Relaxed structures: SnS2 on GeSe

In the stack, the two sheets are strained by up to about 3% to share a cell.

The stack (Ge16S24Se16Sn12), relaxed in r2SCAN+rVV10:
68
Lattice="7.4433 0 0 3.7217 18.6628 0 0 0 22.8091" pbc="T T F"
Ge 1.852 6.687 6.925
Ge 5.574 6.687 6.925
Ge 1.86 2.06 7.027
Ge 5.582 2.06 7.027
Ge 5.582 11.379 7.03
Ge 9.304 11.379 7.03
Ge 5.587 16.042 7.026
Ge 9.308 16.042 7.026
Se 3.715 4.951 7.058
Se 7.437 4.951 7.058
Se 3.721 9.639 7.137
Se 7.443 9.639 7.137
Se 3.726 14.295 7.143
Se 7.448 14.295 7.143
Se 3.722 0.314 7.153
Se 7.444 0.314 7.153
Se 1.846 7.246 9.389
Se 5.568 7.246 9.389
Se 1.854 2.661 9.49
Se 5.576 2.661 9.49
Se 5.588 11.946 9.497
Se 9.309 11.946 9.497
Se 5.593 16.615 9.488
Se 9.315 16.615 9.488
Ge 3.716 4.42 9.557
Ge 7.438 4.42 9.557
Ge 3.706 8.986 9.59
Ge 7.427 8.986 9.59
Ge 3.726 13.701 9.619
Ge 7.448 13.701 9.619
Ge 3.729 18.363 9.623
Ge 7.451 18.363 9.623
S 2.174 1.197 12.862
S 5.896 1.197 12.862
S 4.044 4.306 12.884
S 7.765 4.306 12.884
S 2.186 7.424 12.884
S 5.908 7.424 12.884
S 4.032 10.537 12.86
S 7.754 10.537 12.86
S 5.882 13.646 12.85
S 9.604 13.646 12.85
S 4.021 16.752 12.852
S 7.742 16.751 12.852
Sn 0.309 0.164 14.334
Sn 4.03 0.164 14.334
Sn 2.178 9.512 14.344
Sn 5.899 9.512 14.344
Sn 4.027 12.614 14.332
Sn 7.748 12.614 14.332
Sn 5.886 15.722 14.325
Sn 9.608 15.722 14.325
Sn 2.174 3.267 14.353
Sn 5.896 3.267 14.353
Sn 4.041 6.395 14.358
Sn 7.762 6.395 14.358
S 4.033 2.237 15.814
S 7.755 2.237 15.814
S 2.176 5.357 15.815
S 5.898 5.357 15.815
S 4.043 8.482 15.814
S 7.764 8.482 15.814
S 5.892 11.593 15.804
S 9.614 11.593 15.804
S 4.027 14.694 15.794
S 7.748 14.694 15.794
S 5.886 17.794 15.799
S 9.607 17.794 15.799
